Relaxed structures: P63/mmc Ta4AlC3(0001) on Fm-3m ZrC(100)

15 cells of Ta4AlC3(0001) on 12 of ZrC(100), with [11-20] along [001]; the film is strained by +4.5% and +0.6% in the plane and −2.1% along its normal. The learned potential PET-MAD placed the film on the substrate, for up to three pairs of terminations. DFT then relaxed up to 6 Å on each side of the interface, with the rest of the substrate held and the rest of the film rigid, and the same atoms of each slab alone.

The interface (15 Al, 105 C, 60 Ta and 60 Zr atoms), relaxed in r2SCAN+rVV10:
240
Lattice="6.6543 6.6543 0 -13.3087 6.6543 0 0 0 34.56" pbc="T T F"
C -1.665 1.66 6.622
C 1.662 1.66 6.622
C -8.32 4.987 6.622
C -4.992 4.987 6.622
C -1.665 4.987 6.622
C 1.662 4.987 6.622
C 4.989 4.987 6.622
C -8.319 8.315 6.622
C -4.992 8.315 6.622
C -1.665 8.315 6.622
C 1.662 8.315 6.622
C -4.992 11.642 6.622
Zr -3.33 3.326 6.697
Zr -0.003 3.326 6.697
Zr 3.324 3.326 6.697
Zr -9.984 6.653 6.697
Zr -6.657 6.653 6.697
Zr -3.33 6.653 6.697
Zr -0.003 6.654 6.697
Zr 3.324 6.654 6.697
Zr 6.652 6.653 6.697
Zr -6.657 9.981 6.697
Zr -3.33 9.981 6.697
Zr -0.003 9.981 6.697
Zr -1.665 1.665 8.99
Zr 1.662 1.665 8.99
C -3.33 3.325 8.952
C -0.003 3.325 8.952
C 3.324 3.325 8.952
Zr -8.319 4.992 8.99
Zr -4.992 4.992 8.99
Zr -1.665 4.992 8.99
Zr 1.662 4.992 8.99
Zr 4.989 4.992 8.99
C -9.985 6.652 8.952
C -6.657 6.652 8.952
C -3.33 6.652 8.952
C -0.003 6.652 8.952
C 3.324 6.652 8.952
C 6.651 6.652 8.952
Zr -8.319 8.319 8.99
Zr -4.992 8.319 8.99
Zr -1.665 8.319 8.99
Zr 1.662 8.319 8.99
C -6.658 9.98 8.952
C -3.33 9.98 8.952
C -0.003 9.98 8.952
Zr -4.992 11.646 8.99
Zr 0 0 11.31
C -1.664 1.664 11.31
C 1.664 1.664 11.31
Zr -6.654 3.327 11.31
Zr -3.327 3.327 11.31
Zr 0 3.327 11.31
Zr 3.327 3.327 11.31
C -8.318 4.991 11.31
C -4.991 4.991 11.31
C -1.664 4.991 11.31
C 1.664 4.991 11.31
C 4.991 4.991 11.31
Zr -9.982 6.654 11.31
Zr -6.654 6.654 11.31
Zr -3.327 6.654 11.31
Zr 0 6.654 11.31
Zr 3.327 6.654 11.31
C -8.318 8.318 11.31
C -4.991 8.318 11.31
C -1.664 8.318 11.31
C 1.664 8.318 11.31
Zr -6.654 9.981 11.31
Zr -3.327 9.981 11.31
C -4.991 11.645 11.31
Zr -8.324 4.997 13.549
Zr -1.654 4.982 13.546
Zr 1.663 1.665 13.613
Zr -4.989 4.989 13.607
Zr 4.991 4.99 13.622
Zr -4.975 8.301 13.647
Zr -1.662 8.318 13.603
Zr 1.649 8.333 13.648
C -6.646 9.973 13.65
C 0.002 0.004 13.684
Zr -1.662 1.67 13.658
C -3.328 3.348 13.695
C -0.003 3.33 13.705
C 3.323 3.325 13.684
C -6.682 3.356 13.691
Zr 1.657 4.988 13.658
C -6.653 6.632 13.694
C -3.301 6.629 13.684
C -9.982 6.655 13.712
C -0.019 6.657 13.696
C 3.319 6.662 13.652
Zr -8.315 8.313 13.656
C -3.306 9.98 13.693
Zr -4.985 11.643 13.655
Zr -3.372 3.259 15.932
Zr -6.714 3.389 15.924
Zr -3.285 6.614 15.914
Zr -6.627 6.718 15.927
Zr 0.069 6.7 15.931
Zr 3.317 6.664 15.87
Zr -9.896 10.043 15.901
Zr -6.631 9.958 15.863
Zr -3.39 9.955 15.925
Zr -6.716 13.222 15.9
Zr 0.102 3.225 15.969
C 4.99 4.991 16.044
Zr -10.056 6.728 15.952
C -4.887 8.214 16.049
C -1.751 1.657 16.117
C 1.667 5.081 16.116
C -8.229 8.33 16.075
C 1.561 8.421 16.059
C -5.002 11.555 16.077
C -4.985 4.988 16.428
C -11.638 8.31 16.38
C -1.661 8.316 16.448
C -8.319 4.992 16.857
C -1.678 5.005 16.93
Ta 4.97 5.013 18.3
Ta -2.447 1.449 18.395
Ta -3.499 4.701 18.424
Ta -6.541 5.333 18.438
Ta 1.879 5.769 18.396
Ta -1.373 6.822 18.427
Ta -4.498 7.826 18.378
Ta -7.602 8.554 18.378
Ta 1.139 8.835 18.357
Ta -2.01 9.862 18.438
Ta -5.231 10.933 18.378
Ta 0.632 0.691 18.532
Ta 2.637 2.688 18.532
Ta -0.583 3.91 18.536
Ta -9.486 6.159 18.567
C -7.028 10.355 19.548
C -2.198 3.244 19.642
C -5.215 4.042 19.599
C 3.198 4.535 19.587
C 0.08 5.523 19.642
C -11.415 5.917 19.63
C -3.104 6.43 19.613
C 5.443 6.786 19.589
C -6.17 7.246 19.573
C 2.367 7.613 19.566
C -9.243 8.086 19.629
C -0.715 8.54 19.601
C -3.921 9.499 19.571
C 0.914 2.413 19.683
C -8.264 4.935 19.74
Ta -4.816 5.937 20.849
Ta 3.632 6.35 20.829
Ta -2.608 8.143 20.849
Ta -5.721 9.05 20.809
Ta -8.8 9.916 20.84
Ta -6.586 12.131 20.841
Ta -0.793 1.913 20.887
Ta -3.895 2.796 20.856
Ta -6.975 3.648 20.855
Ta 1.417 4.12 20.887
Ta -1.719 5.044 20.916
Ta -7.873 6.817 20.881
Ta 0.534 7.217 20.858
Ta -10.98 7.654 20.918
Ta -3.488 11.2 20.881
C 0.515 0.582 22.202
C -2.589 1.461 22.193
C 2.746 2.809 22.202
C -0.387 3.714 22.199
C -3.496 4.587 22.187
C 4.959 5.021 22.187
C -6.569 5.458 22.198
C 1.865 5.915 22.193
C -9.675 6.347 22.211
C -1.26 6.822 22.187
C -4.372 7.699 22.178
C -7.461 8.582 22.188
C 0.974 9.006 22.205
C -2.133 9.895 22.197
C -5.256 10.787 22.187
Ta 0.956 2.369 23.491
Ta -2.149 3.256 23.491
Ta -5.254 4.143 23.491
Ta 3.175 4.587 23.491
Ta -8.36 5.031 23.491
Ta 0.069 5.474 23.491
Ta -11.465 5.918 23.491
Ta -3.036 6.361 23.491
Ta 5.393 6.805 23.491
Ta -6.142 7.249 23.491
Ta 2.287 7.692 23.491
Ta -9.247 8.136 23.491
Ta -0.818 8.58 23.491
Ta -3.923 9.467 23.491
Ta -7.029 10.354 23.491
C -0.823 1.93 24.762
C -3.928 2.817 24.762
C -7.034 3.705 24.762
C 1.395 4.148 24.762
C -1.71 5.036 24.762
C -4.815 5.923 24.762
C 3.613 6.366 24.762
C -7.921 6.81 24.762
C 0.508 7.254 24.762
C -11.026 7.697 24.762
C -2.597 8.141 24.762
C -5.703 9.028 24.762
C -8.808 9.915 24.762
C -3.485 11.246 24.762
C -6.59 12.133 24.762
Ta 0.5 0.608 25.916
Ta -2.606 1.496 25.916
Ta 2.718 2.826 25.916
Ta -0.387 3.714 25.916
Ta -3.493 4.601 25.916
Ta 4.936 5.044 25.916
Ta -6.598 5.488 25.916
Ta 1.831 5.932 25.916
Ta -9.703 6.375 25.916
Ta -1.275 6.819 25.916
Ta -4.38 7.706 25.916
Ta -7.485 8.594 25.916
Ta 0.944 9.037 25.916
Ta -2.162 9.924 25.916
Ta -5.267 10.812 25.916
Al 0.944 2.391 28.069
Al -2.162 3.278 28.069
Al -5.267 4.166 28.069
Al 3.162 4.609 28.069
Al -8.372 5.053 28.069
Al 0.057 5.497 28.069
Al -11.478 5.94 28.069
Al -3.049 6.384 28.069
Al 5.38 6.827 28.069
Al -6.154 7.271 28.069
Al 2.275 7.715 28.069
Al -9.26 8.158 28.069
Al -0.831 8.602 28.069
Al -3.936 9.489 28.069
Al -7.041 10.376 28.069

The strained slab of P63/mmc Ta4AlC3(0001) alone (15 Al, 45 C and 60 Ta atoms), relaxed in r2SCAN+rVV10:
120
Lattice="6.6543 6.6543 0 -13.3087 6.6543 0 0 0 23.04" pbc="T T F"
Ta 0.541 0.569 6.717
Ta -2.564 1.456 6.717
Ta 2.759 2.787 6.717
Ta -0.346 3.674 6.717
Ta -3.452 4.561 6.717
Ta 4.977 5.005 6.717
Ta -6.557 5.449 6.717
Ta 1.872 5.892 6.717
Ta -9.662 6.336 6.717
Ta -1.234 6.78 6.717
Ta -4.339 7.667 6.717
Ta -7.444 8.554 6.717
Ta 0.985 8.998 6.717
Ta -2.121 9.885 6.717
Ta -5.226 10.772 6.717
C 0.979 2.348 7.832
C -2.126 3.235 7.832
C -5.232 4.123 7.832
C 3.197 4.566 7.832
C -8.337 5.01 7.832
C 0.092 5.454 7.832
C -11.443 5.897 7.832
C -3.014 6.341 7.832
C 5.415 6.785 7.832
C -6.119 7.228 7.832
C 2.31 7.672 7.832
C -9.224 8.115 7.832
C -0.795 8.559 7.832
C -3.901 9.446 7.832
C -7.006 10.333 7.832
Ta -0.797 1.908 9.117
Ta -3.902 2.795 9.117
Ta -7.008 3.682 9.117
Ta 1.421 4.126 9.117
Ta -1.684 5.013 9.117
Ta -4.79 5.9 9.117
Ta 3.639 6.344 9.117
Ta -7.895 6.788 9.117
Ta 0.534 7.231 9.117
Ta -11.001 7.675 9.117
Ta -2.571 8.118 9.117
Ta -5.677 9.006 9.117
Ta -8.782 9.893 9.117
Ta -3.459 11.224 9.117
Ta -6.564 12.111 9.117
C 0.523 0.588 10.441
C -2.583 1.475 10.441
C 2.741 2.806 10.441
C -0.364 3.693 10.441
C -3.47 4.58 10.441
C 4.959 5.024 10.441
C -6.575 5.468 10.441
C 1.854 5.911 10.441
C -9.681 6.355 10.441
C -1.252 6.798 10.441
C -4.357 7.686 10.441
C -7.463 8.573 10.441
C 0.966 9.017 10.441
C -2.139 9.904 10.441
C -5.244 10.791 10.441
Ta 0.955 2.373 11.73
Ta -2.15 3.26 11.73
Ta -5.255 4.148 11.73
Ta 3.173 4.591 11.73
Ta -8.361 5.035 11.73
Ta 0.068 5.478 11.73
Ta -11.466 5.922 11.73
Ta -3.037 6.366 11.73
Ta 5.391 6.809 11.73
Ta -6.143 7.253 11.73
Ta 2.286 7.696 11.73
Ta -9.248 8.14 11.73
Ta -0.819 8.584 11.73
Ta -3.925 9.471 11.73
Ta -7.03 10.358 11.73
C -0.824 1.934 13
C -3.929 2.822 13
C -7.035 3.709 13
C 1.394 4.152 13
C -1.711 5.04 13
C -4.816 5.927 13
C 3.612 6.371 13
C -7.922 6.814 13
C 0.507 7.258 13
C -11.027 7.701 13
C -2.598 8.145 13
C -5.704 9.032 13
C -8.809 9.92 13
C -3.486 11.25 13
C -6.591 12.138 13
Ta 0.499 0.612 14.155
Ta -2.607 1.5 14.155
Ta 2.717 2.831 14.155
Ta -0.389 3.718 14.155
Ta -3.494 4.605 14.155
Ta 4.935 5.049 14.155
Ta -6.599 5.492 14.155
Ta 1.83 5.936 14.155
Ta -9.704 6.38 14.155
Ta -1.276 6.823 14.155
Ta -4.381 7.71 14.155
Ta -7.486 8.598 14.155
Ta 0.942 9.041 14.155
Ta -2.163 9.929 14.155
Ta -5.268 10.816 14.155
Al 0.943 2.395 16.307
Al -2.163 3.283 16.307
Al -5.268 4.17 16.307
Al 3.161 4.614 16.307
Al -8.373 5.057 16.307
Al 0.055 5.501 16.307
Al -11.479 5.944 16.307
Al -3.05 6.388 16.307
Al 5.379 6.832 16.307
Al -6.155 7.275 16.307
Al 2.274 7.719 16.307
Al -9.261 8.163 16.307
Al -0.832 8.606 16.307
Al -3.937 9.493 16.307
Al -7.043 10.381 16.307

The interface (15 Al, 105 C, 60 Ta and 60 Zr atoms), relaxed in r2SCAN+rVV10:
240
Lattice="6.6543 6.6543 0 -13.3087 6.6543 0 0 0 34.56" pbc="T T F"
C -1.665 1.66 6.756
C 1.662 1.66 6.756
Zr -3.33 3.326 6.832
Zr -0.003 3.326 6.832
Zr 3.324 3.326 6.832
C -8.32 4.987 6.756
C -4.992 4.987 6.756
C -1.665 4.987 6.756
C 1.662 4.987 6.756
C 4.989 4.987 6.756
Zr -9.984 6.653 6.832
Zr -6.657 6.653 6.832
Zr -3.33 6.653 6.832
Zr -0.003 6.654 6.832
Zr 3.324 6.654 6.832
Zr 6.652 6.653 6.832
C -8.319 8.315 6.756
C -4.992 8.315 6.756
C -1.665 8.315 6.756
C 1.662 8.315 6.756
Zr -6.657 9.981 6.832
Zr -3.33 9.981 6.832
Zr -0.003 9.981 6.832
C -4.992 11.642 6.756
Zr -1.665 1.665 9.125
Zr 1.662 1.665 9.125
C -3.33 3.325 9.087
C -0.003 3.325 9.087
C 3.324 3.325 9.087
Zr -8.319 4.992 9.125
Zr -4.992 4.992 9.125
Zr -1.665 4.992 9.125
Zr 1.662 4.992 9.125
Zr 4.989 4.992 9.125
C -9.985 6.652 9.087
C -6.657 6.652 9.087
C -3.33 6.652 9.087
C -0.003 6.652 9.087
C 3.324 6.652 9.087
C 6.651 6.652 9.087
Zr -8.319 8.319 9.125
Zr -4.992 8.319 9.125
Zr -1.665 8.319 9.125
Zr 1.662 8.319 9.125
C -6.658 9.98 9.087
C -3.33 9.98 9.087
C -0.003 9.98 9.087
Zr -4.992 11.646 9.125
Zr 0 0 11.445
C -1.664 1.664 11.445
C 1.664 1.664 11.445
Zr -6.654 3.327 11.445
Zr -3.327 3.327 11.445
Zr 0 3.327 11.445
Zr 3.327 3.327 11.445
C -8.318 4.991 11.445
C -4.991 4.991 11.445
C -1.664 4.991 11.445
C 1.664 4.991 11.445
C 4.991 4.991 11.445
Zr -9.982 6.654 11.445
Zr -6.654 6.654 11.445
Zr -3.327 6.654 11.445
Zr 0 6.654 11.445
Zr 3.327 6.654 11.445
C -8.318 8.318 11.445
C -4.991 8.318 11.445
C -1.664 8.318 11.445
C 1.664 8.318 11.445
Zr -6.654 9.981 11.445
Zr -3.327 9.981 11.445
C -4.991 11.645 11.445
Zr -8.317 4.99 13.705
Zr -1.661 4.989 13.746
Zr 1.665 8.315 13.742
C -0.003 0.002 13.832
Zr -1.666 1.666 13.763
C -3.331 3.327 13.806
C 0.008 3.318 13.835
C 3.327 3.331 13.833
Zr -4.996 4.998 13.767
Zr 1.66 4.993 13.762
Zr 4.977 5.004 13.761
C -6.667 6.651 13.836
C -3.33 6.658 13.804
C 0.002 6.658 13.806
Zr -11.643 8.316 13.759
Zr -8.316 8.314 13.775
Zr -4.996 8.322 13.754
Zr -1.671 8.325 13.767
C -6.662 9.988 13.806
C -3.323 9.994 13.835
Zr -4.989 11.644 13.775
C -6.659 3.334 13.853
C -9.967 6.639 13.866
C 3.312 6.669 13.871
Zr 0.03 3.297 16.037
Zr -3.261 3.366 15.995
Zr 3.313 3.364 16.019
Zr -3.315 6.644 16.002
Zr -0.038 6.587 15.995
Zr 6.616 6.668 16.019
Zr 0.043 9.937 16.038
Zr -6.697 10.026 15.994
Zr -10 6.671 16.068
Zr -6.601 6.716 16.056
Zr 3.295 6.687 16.076
C -5.006 8.335 16.141
Zr -3.386 9.926 16.054
C -1.65 1.683 16.181
C -4.984 5.024 16.19
C -1.653 4.979 16.158
C 1.645 4.976 16.186
C 4.943 5.039 16.154
C -11.587 8.261 16.199
C -1.698 8.309 16.192
C -8.307 8.35 16.215
C -5.022 11.635 16.21
C 1.618 8.36 16.49
C -8.317 4.99 16.899
Al -5.053 8.385 18.144
Al -1.454 1.746 18.191
Al 1.585 4.78 18.192
Al -1.691 5.015 18.179
Al 4.816 5.171 18.187
Al -4.831 5.382 18.189
Al -11.45 8.108 18.209
Al -2.051 8.16 18.19
Al -8.284 9.009 18.171
Al -5.678 11.621 18.169
Al -4.211 2.649 18.435
Al 0.687 7.546 18.431
Al -8.038 6.493 18.463
Al -3.161 11.36 18.463
Al -7.271 3.952 18.596
Ta -3.098 6.429 20.34
Ta 0.876 2.461 20.423
Ta -2.233 3.301 20.402
Ta 3.162 4.619 20.425
Ta 0.031 5.569 20.4
Ta 5.373 6.826 20.425
Ta -6.183 7.259 20.401
Ta -3.93 9.518 20.405
Ta -7.063 10.396 20.363
Ta -5.307 4.177 20.53
Ta -11.453 5.967 20.458
Ta -9.285 8.131 20.459
Ta -0.843 8.644 20.529
Ta 2.247 7.743 20.555
Ta -8.387 5.066 20.673
C 0.479 0.649 21.596
C -2.591 1.512 21.643
C 2.686 2.856 21.593
C -0.445 3.779 21.593
C -3.507 4.652 21.63
C 4.934 5.054 21.633
C 1.82 5.924 21.642
C -1.319 6.841 21.629
C -4.406 7.737 21.611
C -7.499 8.614 21.619
C -5.282 10.832 21.619
C -6.585 5.535 21.71
C -9.739 6.419 21.705
C 0.942 9.046 21.705
C -2.203 9.918 21.709
Ta -0.851 1.969 22.881
Ta -3.943 2.849 22.93
Ta 1.36 4.181 22.879
Ta -1.754 5.085 22.876
Ta -4.845 5.976 22.898
Ta 3.602 6.382 22.898
Ta -7.949 6.868 22.94
Ta 0.482 7.273 22.928
Ta -11.072 7.749 22.892
Ta -2.645 8.175 22.897
Ta -5.753 9.082 22.869
Ta -8.846 9.951 22.872
Ta -3.537 11.28 22.94
Ta -6.619 12.174 22.872
Ta -7.041 3.716 22.958
C 0.932 2.4 24.209
C -2.173 3.287 24.209
C -5.278 4.174 24.209
C 3.151 4.618 24.209
C -8.384 5.062 24.209
C 0.045 5.505 24.209
C -11.489 5.949 24.209
C -3.06 6.393 24.209
C 5.369 6.836 24.209
C -6.165 7.28 24.209
C 2.263 7.723 24.209
C -9.271 8.167 24.209
C -0.842 8.611 24.209
C -3.947 9.498 24.209
C -7.053 10.385 24.209
Ta 0.502 0.615 25.504
Ta -2.604 1.502 25.504
Ta 2.72 2.833 25.504
Ta -0.386 3.72 25.504
Ta -3.491 4.608 25.504
Ta 4.938 5.051 25.504
Ta -6.596 5.495 25.504
Ta 1.833 5.939 25.504
Ta -9.702 6.382 25.504
Ta -1.273 6.826 25.504
Ta -4.378 7.713 25.504
Ta -7.484 8.6 25.504
Ta 0.945 9.044 25.504
Ta -2.16 9.931 25.504
Ta -5.265 10.818 25.504
C -0.829 1.944 26.768
C -3.934 2.831 26.768
C -7.04 3.718 26.768
C 1.389 4.162 26.768
C -1.716 5.049 26.768
C -4.822 5.936 26.768
C 3.607 6.38 26.768
C -7.927 6.823 26.768
C 0.502 7.267 26.768
C -11.032 7.711 26.768
C -2.604 8.154 26.768
C -5.709 9.042 26.768
C -8.814 9.929 26.768
C -3.491 11.26 26.768
C -6.596 12.147 26.768
Ta 0.948 2.386 27.922
Ta -2.158 3.273 27.922
Ta -5.263 4.16 27.922
Ta 3.166 4.604 27.922
Ta -8.368 5.048 27.922
Ta 0.06 5.491 27.922
Ta -11.474 5.935 27.922
Ta -3.045 6.378 27.922
Ta 5.384 6.822 27.922
Ta -6.15 7.266 27.922
Ta 2.279 7.709 27.922
Ta -9.256 8.153 27.922
Ta -0.827 8.597 27.922
Ta -3.932 9.484 27.922
Ta -7.038 10.371 27.922

The strained slab of P63/mmc Ta4AlC3(0001) alone (15 Al, 45 C and 60 Ta atoms), relaxed in r2SCAN+rVV10:
120
Lattice="6.6543 6.6543 0 -13.3087 6.6543 0 0 0 23.04" pbc="T T F"
Al -0.964 2.079 6.655
Al -4.067 2.965 6.654
Al -7.171 3.855 6.655
Al 1.258 4.296 6.655
Al -1.851 5.183 6.654
Al -4.957 6.071 6.655
Al 3.476 6.514 6.655
Al -8.057 6.956 6.655
Al 0.37 7.404 6.655
Al -11.166 7.849 6.655
Al -2.738 8.289 6.655
Al -5.841 9.178 6.655
Al -8.948 10.067 6.654
Al -3.625 11.394 6.654
Al -6.732 12.279 6.655
Ta 0.825 2.511 8.849
Ta -2.281 3.398 8.849
Ta -5.386 4.285 8.849
Ta 3.043 4.729 8.849
Ta -8.491 5.172 8.849
Ta -0.063 5.616 8.848
Ta -11.597 6.06 8.848
Ta -3.168 6.503 8.849
Ta 5.261 6.947 8.849
Ta -6.273 7.391 8.849
Ta 2.156 7.834 8.849
Ta -9.378 8.278 8.848
Ta -0.95 8.722 8.848
Ta -4.055 9.609 8.849
Ta -7.16 10.496 8.849
C 0.389 0.729 10.031
C -2.717 1.616 10.031
C 2.607 2.946 10.031
C -0.499 3.834 10.031
C -3.604 4.721 10.031
C 4.825 5.165 10.031
C -6.71 5.608 10.031
C 1.719 6.052 10.031
C -9.815 6.496 10.03
C -1.386 6.939 10.03
C -4.491 7.827 10.031
C -7.597 8.714 10.031
C 0.832 9.157 10.031
C -2.273 10.045 10.031
C -5.378 10.932 10.031
Ta -0.942 2.056 11.292
Ta -4.048 2.943 11.292
Ta -7.153 3.831 11.292
Ta 1.276 4.274 11.292
Ta -1.829 5.162 11.292
Ta -4.935 6.049 11.292
Ta 3.494 6.493 11.292
Ta -8.04 6.936 11.292
Ta 0.389 7.38 11.292
Ta -11.145 7.823 11.292
Ta -2.717 8.267 11.292
Ta -5.822 9.154 11.292
Ta -8.927 10.041 11.292
Ta -3.604 11.373 11.292
Ta -6.709 12.259 11.292
C 0.844 2.49 12.595
C -2.262 3.377 12.595
C -5.367 4.264 12.595
C 3.062 4.708 12.595
C -8.472 5.151 12.595
C -0.043 5.595 12.595
C -11.578 6.039 12.595
C -3.149 6.482 12.595
C 5.28 6.926 12.595
C -6.254 7.37 12.595
C 2.175 7.813 12.595
C -9.36 8.257 12.595
C -0.931 8.7 12.595
C -4.036 9.588 12.595
C -7.142 10.475 12.595
Ta 0.413 0.705 13.89
Ta -2.693 1.592 13.89
Ta 2.631 2.923 13.89
Ta -0.474 3.81 13.89
Ta -3.58 4.697 13.89
Ta 4.849 5.141 13.89
Ta -6.685 5.585 13.89
Ta 1.744 6.028 13.89
Ta -9.79 6.472 13.89
Ta -1.362 6.916 13.89
Ta -4.467 7.803 13.89
Ta -7.572 8.69 13.89
Ta 0.856 9.134 13.89
Ta -2.249 10.021 13.89
Ta -5.354 10.908 13.89
C -0.918 2.033 15.154
C -4.023 2.921 15.154
C -7.129 3.808 15.154
C 1.3 4.251 15.154
C -1.805 5.139 15.154
C -4.91 6.026 15.154
C 3.518 6.47 15.154
C -8.016 6.913 15.154
C 0.413 7.357 15.154
C -11.121 7.8 15.154
C -2.692 8.244 15.154
C -5.798 9.131 15.154
C -8.903 10.019 15.154
C -3.58 11.349 15.154
C -6.685 12.237 15.154
Ta 0.859 2.476 16.308
Ta -2.247 3.363 16.308
Ta -5.352 4.25 16.308
Ta 3.077 4.694 16.308
Ta -8.457 5.137 16.308
Ta -0.028 5.581 16.308
Ta -11.563 6.025 16.308
Ta -3.134 6.468 16.308
Ta 5.295 6.912 16.308
Ta -6.239 7.356 16.308
Ta 2.19 7.799 16.308
Ta -9.345 8.243 16.308
Ta -0.916 8.686 16.308
Ta -4.021 9.574 16.308
Ta -7.126 10.461 16.308
